Relaxed surfaces of TiAl7 (P4/mmm)

Miller indices refer to the conventional cell with roughly a = 4.0 Å, c = 8.0 Å. A slab's termination, or an adsorbate's site, needn't be the most stable one. Unless it was free, the lattice is the bulk crystal's, which may come from another functional.

A (001) slab (14 Al and 2 Ti atoms), relaxed in r2SCAN with the first 8 atoms held:
16
Lattice="3.9343 0 0 0 3.9343 0 0 0 28.9975" pbc="T T F"
Al 1.967 0 11.397
Al 0 1.967 11.397
Al 0 0 13.465
Al 1.967 1.967 13.465
Al 1.967 0 15.533
Al 0 1.967 15.533
Ti 0 0 17.556
Al 1.967 1.967 17.556
Al 1.967 0 7.368
Al 0 1.967 7.368
Ti 0 0 9.359
Al 1.967 1.967 9.388
Al 1.967 0 19.595
Al 0 1.967 19.595
Al 0 0 21.664
Al 1.967 1.967 21.692

A (112) slab (35 Al and 5 Ti atoms), relaxed in r2SCAN:
40
Lattice="5.564 0 0 0 9.8952 0 0 0 23.9273" pbc="T T F"
Al 0 8.32 7.207
Al 1.419 0.852 7.274
Al 4.145 0.852 7.274
Al 0 3.394 7.296
Al 1.391 5.893 7.328
Al 4.173 5.893 7.328
Al 2.782 3.357 7.396
Ti 2.782 8.299 7.513
Al 0 1.817 9.633
Al 2.782 1.791 9.632
Al 1.386 4.33 9.65
Al 4.178 4.33 9.65
Al 1.374 9.221 9.645
Al 4.19 9.221 9.645
Al 2.782 6.743 9.694
Ti 0 6.777 9.711
Al 1.386 2.752 11.935
Al 4.178 2.752 11.935
Al 0 0.255 11.964
Al 2.782 0.255 11.964
Al 0 5.202 11.964
Ti 2.782 5.202 11.964
Al 1.386 7.652 11.992
Al 4.178 7.652 11.992
Ti 0 3.627 14.217
Al 2.782 3.662 14.233
Al 1.374 1.184 14.283
Al 4.19 1.184 14.283
Al 1.386 6.074 14.277
Al 4.178 6.074 14.277
Al 0 8.588 14.294
Al 2.782 8.614 14.295
Ti 2.782 2.106 16.414
Al 2.782 7.048 16.531
Al 1.391 4.512 16.599
Al 4.173 4.512 16.599
Al 0 7.011 16.631
Al 0 2.084 16.721
Al 1.419 9.552 16.653
Al 4.145 9.552 16.653

A (113) slab (84 Al and 12 Ti atoms), relaxed in r2SCAN:
96
Lattice="5.564 0 0 0 23.3763 0 0 0 26.3859" pbc="T T F"
Al 0 0.932 7.418
Al 2.782 1.218 7.456
Al 1.357 3.461 7.884
Al 4.207 3.461 7.884
Al 1.418 15.176 7.868
Al 4.146 15.176 7.868
Al 2.782 5.802 8.245
Al 0 17.491 8.175
Ti 2.782 17.455 8.515
Ti 0 5.726 8.569
Al 1.353 8.134 8.734
Al 4.211 8.134 8.734
Al 1.431 19.838 8.689
Al 4.133 19.838 8.689
Al 0 22.177 9.061
Al 2.782 10.495 9.235
Al 2.782 22.315 9.208
Al 0 10.568 9.307
Al 1.416 12.976 9.71
Al 4.148 12.976 9.71
Al 1.349 1.387 9.855
Al 4.215 1.387 9.855
Ti 0 15.352 10.278
Al 2.782 15.394 10.291
Al 0 3.751 10.375
Ti 2.782 3.761 10.371
Al 1.414 6.158 10.821
Al 4.15 6.158 10.821
Al 1.36 17.809 10.753
Al 4.204 17.809 10.753
Al 2.782 20.229 11.142
Al 0 8.574 11.212
Al 0 20.294 11.18
Al 2.782 8.606 11.261
Al 1.4 11.048 11.737
Al 4.164 11.048 11.737
Al 1.379 22.742 11.655
Al 4.185 22.742 11.655
Al 0 13.409 12.194
Ti 2.782 13.424 12.216
Ti 0 1.782 12.294
Al 2.782 1.766 12.26
Al 1.386 15.813 12.7
Al 4.178 15.813 12.7
Al 1.399 4.161 12.791
Al 4.165 4.161 12.791
Al 0 6.624 13.234
Al 2.782 6.612 13.234
Al 0 18.289 13.152
Al 2.782 18.278 13.152
Al 1.383 20.74 13.595
Al 4.181 20.74 13.595
Al 1.396 9.088 13.686
Al 4.168 9.088 13.686
Al 0 23.135 14.126
Ti 2.782 23.119 14.091
Ti 0 11.477 14.169
Al 2.782 11.493 14.192
Al 1.382 13.853 14.649
Al 4.182 13.853 14.649
Al 1.403 2.159 14.731
Al 4.161 2.159 14.731
Al 0 16.295 15.125
Al 2.782 4.607 15.205
Al 0 4.672 15.244
Al 2.782 16.327 15.174
Al 1.422 7.092 15.633
Al 4.142 7.092 15.633
Al 1.368 18.743 15.565
Al 4.196 18.743 15.565
Ti 0 21.14 16.015
Al 2.782 21.15 16.011
Al 0 9.507 16.095
Ti 2.782 9.549 16.108
Al 1.433 0.138 16.531
Al 4.131 0.138 16.531
Al 1.366 11.925 16.675
Al 4.198 11.925 16.675
Al 2.782 14.334 17.078
Al 0 2.586 17.178
Al 0 14.406 17.151
Al 2.782 2.724 17.324
Al 1.351 5.063 17.697
Al 4.213 5.063 17.697
Al 1.429 16.767 17.652
Al 4.135 16.767 17.652
Ti 2.782 19.175 17.817
Ti 0 7.446 17.871
Al 0 19.099 18.141
Al 2.782 7.411 18.21
Al 1.364 9.725 18.518
Al 4.2 9.725 18.518
Al 1.425 21.44 18.502
Al 4.139 21.44 18.502
Al 0 0.307 18.93
Al 2.782 0.593 18.968

A (116) slab (63 Al and 9 Ti atoms), relaxed in r2SCAN with the first 32 atoms held:
72
Lattice="5.564 0 0 0 18.5898 0 0 0 28.1502" pbc="T T F"
Al 1.391 0.745 12.208
Al 4.173 0.745 12.208
Al 0 5.403 12.228
Al 2.782 5.403 12.228
Al 1.391 10.06 12.248
Al 4.173 10.06 12.248
Al 0 14.698 12.228
Ti 2.782 14.698 12.228
Al 1.391 16.837 13.433
Al 4.173 16.837 13.433
Al 0 2.905 13.453
Al 2.782 2.905 13.453
Al 1.391 7.562 13.473
Al 4.173 7.562 13.473
Ti 0 12.2 13.453
Al 2.782 12.2 13.453
Al 0 0.407 14.677
Al 2.782 0.407 14.677
Al 1.391 5.064 14.697
Al 4.173 5.064 14.697
Al 0 9.702 14.677
Ti 2.782 9.702 14.677
Al 1.391 14.339 14.657
Al 4.173 14.339 14.657
Al 1.391 2.566 15.922
Al 4.173 2.566 15.922
Ti 0 7.204 15.902
Al 2.782 7.204 15.902
Al 1.391 11.841 15.882
Al 4.173 11.841 15.882
Al 0 16.499 15.902
Al 2.782 16.499 15.902
Al 1.375 1.628 7.439
Al 4.189 1.628 7.439
Al 2.782 3.754 8.45
Al 1.381 17.598 8.597
Al 4.183 17.598 8.597
Ti 0 3.59 8.759
Al 1.351 5.785 9.723
Al 4.213 5.785 9.723
Al 0 1.092 9.817
Ti 2.782 1.091 9.81
Al 1.393 15.079 9.821
Al 4.171 15.079 9.821
Al 1.41 3.25 11.013
Al 4.154 3.25 11.013
Al 0 7.921 11.044
Al 2.782 7.88 10.955
Al 1.396 12.575 11.036
Al 4.168 12.575 11.036
Ti 0 17.165 11.022
Al 2.782 17.204 11.006
Al 0 4.721 17.12
Ti 2.782 4.711 17.077
Al 1.393 9.331 17.133
Al 4.171 9.331 17.133
Al 1.355 0.038 17.185
Al 4.209 0.038 17.185
Al 0 13.958 17.157
Al 2.782 14.017 17.15
Ti 0 2.259 18.207
Al 1.375 6.813 18.301
Al 4.189 6.813 18.301
Al 0 11.466 18.406
Al 2.782 11.494 18.362
Al 2.782 2.088 18.461
Al 1.362 4.221 19.546
Al 4.202 4.221 19.546
Al 0 8.948 19.625
Al 2.782 8.933 19.636
Al 2.782 6.249 20.645
Al 0 6.481 20.776

A (001) slab (56 Al and 8 Ti atoms), relaxed in r2SCAN:
64
Lattice="3.9343 0 0 0 15.7374 0 0 0 31.0655" pbc="T T F"
Al 0 11.722 7.283
Al 1.967 13.76 7.332
Al 1.967 9.842 7.408
Al 0 15.715 7.597
Al 0 1.989 9.344
Al 1.967 7.893 9.304
Al 1.967 3.969 9.396
Al 0 5.912 9.389
Al 0 9.846 9.432
Al 1.967 11.797 9.433
Al 0 13.718 9.455
Al 1.967 15.724 9.478
Al 1.967 1.981 11.408
Ti 0 3.939 11.38
Al 1.967 5.905 11.403
Ti 0 7.869 11.388
Al 1.967 9.829 11.424
Ti 0 -0.001 11.475
Ti 0 11.823 11.515
Al 1.967 13.768 11.493
Al 1.967 3.95 13.42
Al 0 5.902 13.421
Al 1.967 7.86 13.424
Al 1.967 0.025 13.495
Al 0 1.994 13.451
Al 0 9.812 13.458
Al 1.967 11.79 13.506
Al 0 13.781 13.507
Al 1.967 1.97 15.527
Al 0 3.93 15.506
Al 1.967 5.905 15.491
Al 0 7.88 15.502
Al 1.967 9.839 15.538
Al 0 0.011 15.563
Al 0 11.799 15.56
Al 1.967 13.773 15.575
Al 0 1.944 17.607
Al 1.967 3.921 17.56
Al 0 5.913 17.559
Al 1.967 7.893 17.57
Al 0 9.862 17.614
Al 1.967 11.819 17.646
Al 0 13.77 17.644
Al 1.967 15.729 17.641
Al 1.967 1.96 19.641
Ti 0 3.954 19.551
Al 1.967 5.899 19.573
Ti 0 7.868 19.591
Ti 0 0 19.677
Al 1.967 9.85 19.657
Ti 0 11.807 19.686
Al 1.967 13.774 19.663
Al 0 1.977 21.633
Al 1.967 3.928 21.633
Al 0 5.849 21.611
Al 1.967 7.855 21.587
Al 0 9.857 21.721
Al 1.967 11.838 21.669
Al 0 13.781 21.677
Al 1.967 0.025 21.761
Al 0 7.847 23.469
Al 1.967 1.974 23.658
Al 1.967 5.891 23.733
Al 0 3.853 23.783
